Relaxed point defects in Cu2ZnGeS4 (I-42m)

Each is one defect in a periodic cell, named by the atoms that it adds and removes. Nearby atoms may have rearranged, and its site needn't be the most stable one. Unless it was free, the lattice is the bulk crystal's, which may come from another functional.

Mn in place of one Cu atom (Cu11Ge6MnS24Zn6, charge +2, atomic moments summing to 3.7 μB), relaxed in r2SCAN:
48
Lattice="2.6401 -7.9202 -5.3136 2.6401 7.9202 -5.3136 7.9202 -2.6401 5.3136" pbc="T T T"
Cu 5.279 -2.641 -7.957
Mn 5.279 2.639 -7.97
S 6.58 -3.989 -6.683
S 3.994 -1.281 -6.679
S 9.264 -1.285 -6.693
S 6.615 1.228 -6.58
S 3.937 4.05 -6.59
Ge 5.324 -5.311 -5.362
Zn 7.938 -2.642 -5.319
Ge 5.258 -0.044 -5.273
S 11.789 -1.331 -4.05
S 6.573 -6.555 -3.975
S 4.063 -3.951 -4.048
S 9.291 -4.009 -3.976
S 6.569 -1.293 -3.953
S 4.001 1.267 -3.953
S 9.291 1.268 -3.959
S 6.556 4.016 -3.941
S 4.005 6.567 -3.949
Cu 5.286 -7.903 -2.671
Cu 7.918 -5.262 -2.66
Cu 10.549 2.638 -2.667
Cu 10.544 -2.651 -2.643
Cu 5.277 -2.634 -2.626
Cu 2.632 -0.01 -2.643
Cu 7.917 -0.005 -2.643
Cu 5.284 2.627 -2.645
S 9.189 -6.636 -1.374
S 6.632 -3.932 -1.352
S 9.203 -1.355 -1.351
S 1.351 1.354 -1.369
S 6.639 1.352 -1.356
S 9.196 3.917 -1.369
S 3.92 -1.355 -1.345
Ge 7.873 -7.909 -0.049
Zn 10.522 -5.254 -0.041
Ge 2.659 -2.615 0.043
Ge 7.92 -2.647 -0.001
Zn 0.03 -0.054 -0.046
Zn 5.304 -0.009 0.003
Ge 7.93 2.638 -0.012
Zn 5.307 -5.244 0.058
Zn 10.513 -0.022 0.053
S 9.2 -3.919 1.346
S 6.652 -1.372 1.345
S 9.184 1.373 1.37
Cu 5.288 -2.632 2.667
Cu 7.905 -0.005 2.665

Mn in place of one Cu atom (Cu11Ge6MnS24Zn6, atomic moments summing to 3.8 μB), relaxed in r2SCAN:
48
Lattice="2.6401 -7.9202 -5.3136 2.6401 7.9202 -5.3136 7.9202 -2.6401 5.3136" pbc="T T T"
Cu 5.284 -2.633 -7.963
S 6.585 -3.986 -6.69
S 3.99 -1.299 -6.669
S 9.235 -1.299 -6.7
S 6.612 1.276 -6.629
S 3.925 4.019 -6.627
Ge 5.312 -5.295 -5.349
Zn 7.929 -2.651 -5.322
Ge 5.285 -0.043 -5.281
Zn 2.619 2.604 -5.265
S 6.59 -6.559 -3.972
S 4.025 -3.951 -3.997
S 9.294 -4.009 -3.977
S 11.802 -1.329 -3.997
S 9.268 1.267 -3.964
S 6.563 4.007 -3.954
S 3.989 6.579 -3.954
S 6.585 -1.319 -3.934
S 4.005 1.27 -3.943
Cu 5.28 -7.896 -2.68
Mn 2.63 -5.272 -2.661
Cu 7.925 -5.261 -2.662
Cu 2.636 -0.009 -2.654
Cu 5.29 2.635 -2.659
Cu 10.531 2.642 -2.674
Cu 10.546 -2.657 -2.637
Cu 5.28 -2.642 -2.62
Cu 7.923 -0.009 -2.645
S 9.203 -6.629 -1.37
S 1.348 1.345 -1.367
S 6.639 1.352 -1.354
S 9.194 3.927 -1.359
S 6.644 -3.928 -1.344
S 9.203 -1.364 -1.34
S 3.928 -1.345 -1.346
Ge 7.884 -7.921 -0.049
Zn 5.306 -5.253 0.039
Zn 10.533 -5.263 -0.029
Ge 2.646 -2.616 0.024
Ge 7.922 -2.645 0.004
Zn 5.301 -0.006 0
Ge 7.928 2.631 -0.01
S 9.195 -3.92 1.355
S 6.651 -1.37 1.352
S 9.2 1.368 1.359
Cu 5.279 -2.631 2.66
Cu 7.916 0 2.655
Zn 7.931 -2.657 5.29

Mn in place of one Cu atom (Cu11Ge6MnS24Zn6, charge -2, atomic moments summing to 2.3 μB), relaxed in r2SCAN:
48
Lattice="2.6401 -7.9202 -5.3136 2.6401 7.9202 -5.3136 7.9202 -2.6401 5.3136" pbc="T T T"
Cu 5.268 -2.62 -7.959
S 6.679 -3.933 -6.784
S 3.927 -1.341 -6.663
S 9.255 -1.287 -6.688
S 6.647 1.404 -6.726
S 3.826 3.948 -6.692
Ge 5.331 -5.233 -5.356
Zn 7.926 -2.661 -5.332
Ge 5.343 -0.056 -5.277
Zn 2.626 2.586 -5.262
Ge 5.237 5.305 -5.246
S 6.651 -6.594 -3.972
S 9.299 -4.019 -4.001
S 11.757 -1.355 -4.032
S 9.239 1.257 -3.987
S 3.923 -3.871 -3.922
S 6.66 -1.424 -3.864
S 3.973 1.291 -3.928
S 6.669 3.969 -3.942
S 3.914 6.7 -3.873
Cu 5.315 -7.865 -2.663
Mn 2.577 -5.252 -2.697
Cu 7.955 -5.287 -2.681
Cu 5.336 2.619 -2.712
Cu 10.486 2.643 -2.692
Cu 5.285 -2.661 -2.573
Cu 10.531 -2.677 -2.634
Cu 2.641 -0.011 -2.642
Cu 7.94 -0.031 -2.634
S 1.313 1.32 -1.388
S 6.66 1.34 -1.361
S 9.204 -6.643 -1.344
S 6.684 -3.954 -1.347
S 9.205 -1.39 -1.319
S 3.95 -1.322 -1.347
S 9.194 3.92 -1.338
Ge 7.875 -7.91 -0.042
Zn 5.309 -5.251 0.001
Zn 10.506 -5.247 0.007
Ge 7.914 -2.653 0.018
Zn 0.023 -0.003 -0.025
Zn 5.289 -0.005 -0.02
Ge 7.937 2.609 -0.006
S 6.64 -1.357 1.337
S 9.171 -3.917 1.377
S 9.207 1.357 1.362
Cu 5.296 -2.621 2.679
Cu 7.914 0.002 2.652

Mn in place of one Cu atom (Cu11Ge6MnS24Zn6, charge -4, atomic moments summing to 3.7 μB), loosely relaxed in r2SCAN:
48
Lattice="2.6401 -7.9202 -5.3136 2.6401 7.9202 -5.3136 7.9202 -2.6401 5.3136" pbc="T T T"
Mn 5.116 2.729 -7.976
Cu 5.238 -2.644 -7.949
S 6.902 1.675 -7.024
S 6.645 -4.002 -6.841
S 3.797 -1.388 -6.759
S 9.22 -1.318 -6.676
S 3.809 3.983 -6.547
Ge 5.455 -0.064 -5.483
Zn 7.814 -2.726 -5.378
Ge 10.489 -0.02 -5.365
Ge 5.269 5.33 -5.183
Ge 5.334 -5.11 -5.07
Zn 2.679 2.535 -5.146
S 9.268 -4.036 -4.058
S 6.829 -6.725 -3.995
S 11.74 -1.347 -4.031
S 9.246 1.244 -3.995
S 4.001 1.174 -3.924
S 6.699 3.929 -3.921
S 3.872 6.702 -3.859
S 3.593 -3.574 -3.787
S 6.659 -1.514 -3.843
Cu 5.374 -7.901 -2.758
Cu 5.33 2.549 -2.752
Cu 7.961 -5.292 -2.692
Cu 10.469 -2.657 -2.687
Cu 7.963 -0.107 -2.687
Cu 10.497 2.61 -2.667
Cu 2.622 -0.005 -2.563
Cu 7.941 5.291 -2.621
Cu 5.256 -2.678 -2.531
S 6.725 1.319 -1.429
S 9.164 -6.689 -1.34
S 6.738 -3.934 -1.344
S 9.242 -1.369 -1.268
S 3.949 -1.316 -1.305
S 1.364 1.396 -1.315
S 9.215 3.922 -1.315
Zn 10.396 -5.175 -0.069
Zn 5.381 -0.027 -0.079
Zn 5.326 -5.219 -0.037
Ge 7.932 -2.642 0.043
Zn 0.071 0.052 -0.043
Ge 7.941 2.587 -0.015
S 6.64 -1.361 1.342
S 9.148 -3.906 1.41
S 9.182 1.322 1.37
Cu 7.927 -0.025 2.685

Mn in place of one Cu atom (Cu11Ge6MnS24Zn6, charge -3, atomic moments summing to 3 μB), loosely relaxed in r2SCAN:
48
Lattice="2.6401 -7.9202 -5.3136 2.6401 7.9202 -5.3136 7.9202 -2.6401 5.3136" pbc="T T T"
S 6.383 -1.078 -9.112
Cu 5.24 -2.625 -7.943
S 6.691 -3.944 -6.827
S 9.258 -1.286 -6.721
S 6.66 1.445 -6.731
S 3.806 3.983 -6.679
S 3.889 -1.353 -6.636
Ge 5.341 -5.221 -5.361
Zn 7.944 -2.67 -5.38
Ge 5.349 -0.049 -5.301
Ge 10.502 0 -5.328
Zn 2.65 2.609 -5.281
Ge 5.243 5.31 -5.066
S 6.652 -6.605 -3.982
S 9.305 -4.023 -4.014
S 11.771 -1.368 -4.028
S 9.215 1.268 -3.995
S 3.911 -3.86 -3.917
S 6.679 -1.441 -3.9
S 3.97 1.283 -3.945
S 6.81 3.813 -3.87
Cu 5.304 -7.86 -2.67
Cu 7.963 -5.296 -2.701
Mn 2.563 -5.22 -2.677
Cu 7.94 -0.047 -2.651
Cu 5.348 2.565 -2.709
Cu 10.463 2.639 -2.698
Cu 10.531 -2.679 -2.64
Cu 5.288 -2.645 -2.589
Cu 2.643 -0.021 -2.649
S 6.705 -3.94 -1.382
S 3.959 -1.319 -1.366
S 1.331 1.344 -1.416
S 9.196 -6.645 -1.341
S 9.212 -1.384 -1.317
S 6.675 1.308 -1.333
S 9.213 3.926 -1.316
Zn 10.476 -5.252 0.026
Zn 5.356 -5.248 -0.037
Ge 7.913 -2.651 0.008
Zn 5.274 -0.034 -0.04
Ge 7.954 2.605 -0.011
S 6.637 -1.37 1.336
S 9.148 -3.912 1.388
S 9.203 1.347 1.367
Cu 7.896 0.005 2.646
Cu 5.307 -2.635 2.684
Zn 7.943 -2.591 5.253

Mn in place of one Cu atom (Cu11Ge6MnS24Zn6, charge -1, atomic moments summing to 3 μB), loosely relaxed in r2SCAN:
48
Lattice="2.6401 -7.9202 -5.3136 2.6401 7.9202 -5.3136 7.9202 -2.6401 5.3136" pbc="T T T"
Cu 5.266 -2.624 -7.947
S 6.577 -3.992 -6.696
S 3.935 -1.317 -6.679
S 9.244 -1.287 -6.703
S 6.64 1.403 -6.704
S 3.872 3.937 -6.723
Ge 5.326 -5.293 -5.357
Ge 10.491 0.008 -5.352
Zn 7.93 -2.659 -5.319
Ge 5.33 -0.042 -5.273
Zn 2.639 2.592 -5.284
Ge 5.239 5.305 -5.274
S 6.605 -6.541 -3.983
S 9.292 -4.019 -3.995
S 4.055 -3.931 -4.036
S 11.758 -1.346 -4.047
S 9.232 1.262 -3.98
S 6.649 -1.409 -3.879
S 3.965 1.299 -3.927
S 6.602 3.986 -3.91
S 3.937 6.664 -3.87
Cu 5.297 -7.848 -2.657
Mn 2.614 -5.264 -2.734
Cu 7.945 -5.266 -2.658
Cu 5.29 2.624 -2.664
Cu 10.504 2.634 -2.695
Cu 5.291 -2.673 -2.58
Cu 10.527 -2.66 -2.644
Cu 2.64 -0.012 -2.638
Cu 7.925 -0.028 -2.632
S 9.187 -6.657 -1.354
S 3.968 -1.323 -1.357
S 1.352 1.358 -1.359
S 6.657 1.355 -1.354
S 6.671 -3.946 -1.322
S 9.2 -1.382 -1.326
S 9.209 3.921 -1.343
Zn 10.522 -5.255 -0.037
Zn 5.28 -5.226 0.036
Ge 7.927 -2.649 0.018
Zn 0.03 -0.018 -0.01
Zn 5.305 -0.003 -0.014
Ge 7.944 2.618 -0.001
S 9.194 -3.924 1.372
S 6.652 -1.363 1.357
S 9.219 1.354 1.353
Cu 5.293 -2.632 2.677
Cu 7.926 0.007 2.653

Mn in place of one Cu atom (Cu11Ge6MnS24Zn6, charge +1, atomic moments summing to 4.5 μB), relaxed in r2SCAN:
48
Lattice="2.6401 -7.9202 -5.3136 2.6401 7.9202 -5.3136 7.9202 -2.6401 5.3136" pbc="T T T"
Cu 5.283 -2.636 -7.964
Mn 5.278 2.639 -7.971
S 6.569 -3.994 -6.678
S 3.996 -1.282 -6.676
S 9.263 -1.283 -6.69
S 6.61 1.227 -6.574
S 3.938 4.046 -6.583
Ge 5.322 -5.317 -5.364
Zn 7.932 -2.648 -5.319
Ge 5.248 -0.05 -5.263
S 6.575 -6.554 -3.97
S 4.061 -3.953 -4.044
S 9.294 -4 -3.975
S 11.787 -1.335 -4.047
S 9.288 1.262 -3.953
S 4.002 6.563 -3.95
S 6.574 -1.292 -3.95
S 3.999 1.274 -3.948
S 6.557 4.008 -3.936
Cu 5.284 -7.9 -2.677
Cu 7.924 -5.256 -2.673
Cu 2.636 -0.007 -2.652
Cu 5.279 -2.632 -2.637
Cu 10.55 -2.646 -2.647
Cu 7.92 -0.004 -2.646
Cu 5.282 2.635 -2.65
S 9.187 -6.636 -1.374
S 1.351 1.356 -1.371
S 6.64 1.356 -1.357
S 9.193 3.912 -1.363
S 6.632 -3.933 -1.35
S 3.922 -1.355 -1.343
S 9.193 -1.365 -1.346
Ge 7.881 -7.9 -0.052
Zn 0.034 -0.051 -0.052
Zn 10.521 -5.253 -0.045
Ge 7.915 -2.651 0
Ge 2.673 -2.61 0.043
Zn 5.308 -0.005 0.001
Ge 7.922 2.631 -0.006
Zn 5.315 -5.242 0.058
Zn 10.503 -0.031 0.054
S 9.201 -3.921 1.35
S 6.651 -1.37 1.349
S 9.189 1.376 1.372
Cu 7.91 -5.283 2.643
Cu 5.289 -2.631 2.664
Cu 7.908 0.002 2.652
